Relaxed structures: Fm-3m ZrN(100) on Pnma BaCO3(001)

10 cells of ZrN(100) on 3 of BaCO3(001), with [011] along [100]; the film is strained by −1.4% and −3.2% in the plane and +0.9% along its normal. The learned potential PET-MAD placed the film on the substrate, for up to three pairs of terminations. DFT then relaxed up to 6 Å on each side of the interface, with the rest of the substrate held and the rest of the film rigid, and the same atoms of each slab alone.

The interface (30 Ba, 30 C, 60 N, 90 O and 60 Zr atoms), relaxed in r2SCAN+rVV10:
270
Lattice="0 6.2714 0 -15.9683 0 0 0 0 48" pbc="T T F"
O -11.979 0.773 6.707
O -6.656 0.773 6.707
O -1.334 0.773 6.707
Ba -14.637 1.686 6.806
Ba -9.315 1.686 6.806
Ba -3.992 1.686 6.806
O -13.101 3.624 7.573
O -10.855 3.614 7.578
O -7.778 3.624 7.573
O -5.533 3.614 7.578
O -2.456 3.624 7.573
O -0.21 3.614 7.578
C -11.977 0.594 7.969
C -6.654 0.594 7.969
C -1.331 0.594 7.969
C -11.979 3.666 8.196
C -6.656 3.666 8.196
C -1.334 3.666 8.196
O -13.089 0.542 8.634
O -10.861 0.532 8.628
O -7.766 0.542 8.634
O -5.538 0.532 8.628
O -2.444 0.542 8.634
O -0.215 0.532 8.628
O -11.98 3.779 9.492
O -6.657 3.779 9.492
O -1.335 3.779 9.492
Ba -14.639 4.746 9.607
Ba -9.316 4.746 9.607
Ba -3.993 4.746 9.607
Ba -11.976 1.553 11.074
Ba -6.653 1.553 11.074
Ba -1.33 1.553 11.074
O -14.639 2.549 11.229
O -9.316 2.549 11.229
O -3.993 2.549 11.229
O -15.758 5.743 11.974
O -13.517 5.743 11.974
O -10.436 5.743 11.974
O -8.194 5.743 11.974
O -5.113 5.743 11.974
O -2.871 5.743 11.974
C -14.638 2.607 12.516
C -9.315 2.607 12.516
C -3.992 2.607 12.516
C -14.638 5.742 12.622
C -9.315 5.742 12.622
C -3.992 5.742 12.622
O -15.758 2.607 13.164
O -13.517 2.607 13.164
O -10.436 2.607 13.164
O -8.194 2.607 13.164
O -5.113 2.607 13.164
O -2.871 2.607 13.164
O -14.638 5.693 13.915
O -9.315 5.693 13.915
O -3.992 5.693 13.915
Ba -11.976 4.678 14.05
Ba -6.653 4.678 14.05
Ba -1.331 4.678 14.05
Ba -14.638 1.594 15.546
Ba -9.315 1.594 15.546
Ba -3.992 1.594 15.546
O -11.976 0.578 15.681
O -6.653 0.578 15.681
O -1.331 0.578 15.681
O -13.097 3.664 16.433
O -10.855 3.664 16.433
O -7.774 3.664 16.433
O -5.532 3.664 16.433
O -2.452 3.664 16.433
O -0.21 3.664 16.433
C -11.976 0.529 16.975
C -6.653 0.529 16.975
C -1.331 0.529 16.975
C -11.976 3.665 17.081
C -6.653 3.665 17.081
C -1.331 3.665 17.081
O -13.097 0.528 17.623
O -10.855 0.528 17.623
O -7.774 0.528 17.623
O -5.532 0.528 17.623
O -2.452 0.528 17.623
O -0.21 0.528 17.623
O -11.976 3.714 18.375
O -6.653 3.714 18.375
O -1.331 3.714 18.375
Ba -14.638 4.729 18.51
Ba -9.315 4.729 18.51
Ba -3.992 4.729 18.51
Ba -11.976 1.542 20.006
Ba -6.653 1.542 20.006
Ba -1.331 1.542 20.006
O -14.638 2.558 20.141
O -9.315 2.558 20.141
O -3.992 2.558 20.141
O -15.758 5.743 20.892
O -13.517 5.743 20.892
O -10.436 5.743 20.892
O -8.194 5.743 20.892
O -5.113 5.743 20.892
O -2.871 5.743 20.892
C -14.638 2.607 21.434
C -9.315 2.607 21.434
C -3.992 2.607 21.434
C -14.638 5.742 21.541
C -9.315 5.742 21.541
C -3.992 5.742 21.541
O -15.758 2.607 22.082
O -13.517 2.607 22.082
O -10.436 2.607 22.082
O -8.194 2.607 22.082
O -5.113 2.607 22.082
O -2.871 2.607 22.082
O -14.646 5.705 22.83
O -9.314 5.701 22.832
O -3.984 5.708 22.831
Ba -1.331 4.711 22.936
Ba -12.01 4.684 23.01
Ba -6.62 4.692 23.003
Ba -9.292 1.648 24.41
Ba -14.805 1.59 24.492
Ba -3.842 1.595 24.495
O -12.642 0.112 25.125
O -6.059 0.162 25.118
O -2.442 3.682 25.198
O -0.224 3.687 25.202
O -1.338 0.51 25.287
O -13.09 3.342 25.294
O -5.53 3.379 25.283
O -10.886 3.555 25.283
O -7.735 3.582 25.28
C -12.001 3.575 25.946
C -6.619 3.603 25.941
C -1.334 3.8 25.873
C -12.039 0.477 26.226
O -10.764 0.546 26.251
C -6.609 0.514 26.252
O -7.88 0.594 26.339
C -1.324 0.737 26.58
Ba -14.533 5.002 26.893
Ba -4.084 5.021 26.887
O -1.336 4.078 27.103
Ba -9.318 4.817 27.065
O -5.842 0.757 27.249
O -0.186 0.849 27.172
O -2.449 0.853 27.194
O -12.02 3.912 27.175
O -6.597 3.929 27.172
O -12.756 0.737 27.253
N -14.091 5.461 29.54
N -4.483 5.462 29.535
Zr -12.479 0.771 29.608
Zr -6.094 0.773 29.61
N -14.083 2.337 29.589
N -10.872 2.322 29.637
N -7.7 2.323 29.643
N -4.49 2.338 29.588
N -10.854 5.467 29.585
N -7.718 5.467 29.591
Zr -15.705 0.787 29.69
Zr -2.868 0.787 29.685
N -1.302 2.341 29.704
Zr -12.44 3.883 29.693
Zr -6.135 3.885 29.695
N -1.301 5.471 29.689
Zr -9.284 0.788 29.822
Zr -15.714 3.886 29.832
Zr -2.857 3.887 29.823
Zr -9.285 3.867 29.948
N -15.666 0.766 31.943
N -12.485 0.762 31.924
N -6.087 0.763 31.926
N -2.908 0.767 31.943
N -12.492 3.901 31.946
N -6.081 3.901 31.945
Zr -14.069 5.476 31.926
Zr -4.503 5.476 31.922
N -9.287 0.764 31.981
Zr -14.065 2.328 31.964
Zr -10.914 2.327 31.995
Zr -7.659 2.327 31.997
Zr -4.507 2.328 31.963
Zr -1.303 2.319 32.008
N -15.67 3.903 31.986
N -2.903 3.903 31.982
Zr -10.907 5.471 31.981
Zr -7.666 5.471 31.985
Zr -1.303 5.487 32.012
N -9.286 3.897 32.06
Zr -15.674 0.765 34.277
Zr -12.48 0.765 34.277
Zr -9.287 0.765 34.277
Zr -6.093 0.765 34.277
Zr -2.899 0.765 34.277
N -14.077 2.333 34.277
N -10.883 2.333 34.277
N -7.69 2.333 34.277
N -4.496 2.333 34.277
N -1.302 2.333 34.277
Zr -15.674 3.901 34.277
Zr -12.48 3.901 34.277
Zr -9.287 3.901 34.277
Zr -6.093 3.901 34.277
Zr -2.899 3.901 34.277
N -14.077 5.468 34.277
N -10.883 5.468 34.277
N -7.69 5.468 34.277
N -4.496 5.468 34.277
N -1.302 5.468 34.277
N -15.674 0.765 36.587
N -12.48 0.765 36.587
N -9.287 0.765 36.587
N -6.093 0.765 36.587
N -2.899 0.765 36.587
Zr -14.077 2.333 36.587
Zr -10.883 2.333 36.587
Zr -7.69 2.333 36.587
Zr -4.496 2.333 36.587
Zr -1.302 2.333 36.587
N -15.674 3.901 36.587
N -12.48 3.901 36.587
N -9.287 3.901 36.587
N -6.093 3.901 36.587
N -2.899 3.901 36.587
Zr -14.077 5.468 36.587
Zr -10.883 5.468 36.587
Zr -7.69 5.468 36.587
Zr -4.496 5.468 36.587
Zr -1.302 5.468 36.587
Zr -15.675 0.763 38.879
Zr -12.481 0.763 38.879
Zr -9.288 0.763 38.879
Zr -6.094 0.763 38.879
Zr -2.9 0.763 38.879
N -14.076 2.332 38.913
N -10.882 2.332 38.913
N -7.688 2.332 38.913
N -4.495 2.332 38.913
N -1.301 2.332 38.913
Zr -15.675 3.899 38.879
Zr -12.481 3.899 38.879
Zr -9.288 3.899 38.879
Zr -6.094 3.899 38.879
Zr -2.9 3.899 38.879
N -14.076 5.467 38.913
N -10.882 5.467 38.913
N -7.688 5.467 38.913
N -4.495 5.467 38.913
N -1.301 5.467 38.913
Zr -14.076 2.333 41.084
Zr -10.883 2.333 41.084
Zr -7.689 2.333 41.084
Zr -4.495 2.333 41.084
Zr -1.302 2.333 41.084
Zr -14.076 5.469 41.084
Zr -10.883 5.469 41.084
Zr -7.689 5.469 41.084
Zr -4.495 5.469 41.084
Zr -1.302 5.469 41.084
N -15.671 0.766 41.307
N -12.477 0.766 41.307
N -9.283 0.766 41.307
N -6.09 0.766 41.307
N -2.896 0.766 41.307
N -15.671 3.902 41.307
N -12.477 3.902 41.307
N -9.283 3.902 41.307
N -6.09 3.902 41.307
N -2.896 3.902 41.307

The strained slab of Fm-3m ZrN(100) alone (60 N and 60 Zr atoms), relaxed in r2SCAN+rVV10:
120
Lattice="0 6.2714 0 -15.9683 0 0 0 0 25.6" pbc="T T F"
N -14.076 2.359 6.96
N -10.883 2.359 6.96
N -7.689 2.359 6.96
N -4.495 2.359 6.961
N -1.302 2.359 6.961
N -14.076 5.495 6.96
N -10.882 5.495 6.96
N -7.689 5.495 6.96
N -4.495 5.495 6.96
N -1.302 5.495 6.96
Zr -15.673 0.791 7.148
Zr -12.48 0.791 7.148
Zr -9.286 0.791 7.148
Zr -6.092 0.791 7.148
Zr -2.899 0.791 7.148
Zr -15.673 3.927 7.148
Zr -12.48 3.927 7.148
Zr -9.286 3.927 7.148
Zr -6.092 3.927 7.148
Zr -2.899 3.927 7.148
N -15.673 0.791 9.331
N -12.48 0.791 9.331
N -9.286 0.791 9.331
N -6.092 0.791 9.331
N -2.899 0.791 9.331
N -15.673 3.927 9.331
N -12.48 3.927 9.331
N -9.286 3.927 9.331
N -6.092 3.927 9.331
N -2.899 3.927 9.331
Zr -14.077 2.359 9.359
Zr -10.883 2.359 9.359
Zr -7.689 2.359 9.359
Zr -4.496 2.359 9.36
Zr -1.302 2.359 9.359
Zr -14.077 5.495 9.359
Zr -10.883 5.494 9.359
Zr -7.689 5.495 9.359
Zr -4.496 5.495 9.359
Zr -1.302 5.494 9.359
Zr -15.673 0.791 11.645
Zr -12.48 0.791 11.645
Zr -9.286 0.791 11.645
Zr -6.092 0.791 11.645
Zr -2.899 0.791 11.645
N -14.077 2.359 11.645
N -10.883 2.359 11.645
N -7.689 2.359 11.645
N -4.496 2.359 11.645
N -1.302 2.359 11.645
Zr -15.673 3.927 11.645
Zr -12.48 3.927 11.645
Zr -9.286 3.927 11.645
Zr -6.092 3.927 11.645
Zr -2.899 3.927 11.645
N -14.077 5.495 11.645
N -10.883 5.495 11.645
N -7.689 5.495 11.645
N -4.496 5.495 11.645
N -1.302 5.495 11.645
N -15.673 0.791 13.955
N -12.48 0.791 13.955
N -9.286 0.791 13.955
N -6.092 0.791 13.955
N -2.899 0.791 13.955
Zr -14.077 2.359 13.955
Zr -10.883 2.359 13.955
Zr -7.689 2.359 13.955
Zr -4.496 2.359 13.955
Zr -1.302 2.359 13.955
N -15.673 3.927 13.955
N -12.48 3.927 13.955
N -9.286 3.927 13.955
N -6.092 3.927 13.955
N -2.899 3.927 13.955
Zr -14.077 5.495 13.955
Zr -10.883 5.495 13.955
Zr -7.689 5.495 13.955
Zr -4.496 5.495 13.955
Zr -1.302 5.495 13.955
Zr -15.674 0.79 16.247
Zr -12.481 0.79 16.247
Zr -9.287 0.79 16.247
Zr -6.093 0.79 16.247
Zr -2.9 0.79 16.247
Zr -15.674 3.925 16.247
Zr -12.481 3.925 16.247
Zr -9.287 3.925 16.247
Zr -6.093 3.925 16.247
Zr -2.9 3.925 16.247
N -14.075 2.358 16.28
N -10.882 2.358 16.28
N -7.688 2.358 16.28
N -4.494 2.358 16.28
N -1.301 2.358 16.28
N -14.075 5.493 16.28
N -10.882 5.493 16.28
N -7.688 5.493 16.28
N -4.494 5.493 16.28
N -1.301 5.493 16.28
Zr -14.076 2.359 18.452
Zr -10.882 2.359 18.452
Zr -7.688 2.359 18.452
Zr -4.495 2.359 18.452
Zr -1.301 2.359 18.452
Zr -14.076 5.495 18.452
Zr -10.882 5.495 18.452
Zr -7.688 5.495 18.452
Zr -4.495 5.495 18.452
Zr -1.301 5.495 18.452
N -15.67 0.792 18.675
N -12.477 0.792 18.675
N -9.283 0.792 18.675
N -6.089 0.792 18.675
N -2.896 0.792 18.675
N -15.67 3.928 18.675
N -12.477 3.928 18.675
N -9.283 3.928 18.675
N -6.089 3.928 18.675
N -2.896 3.928 18.675
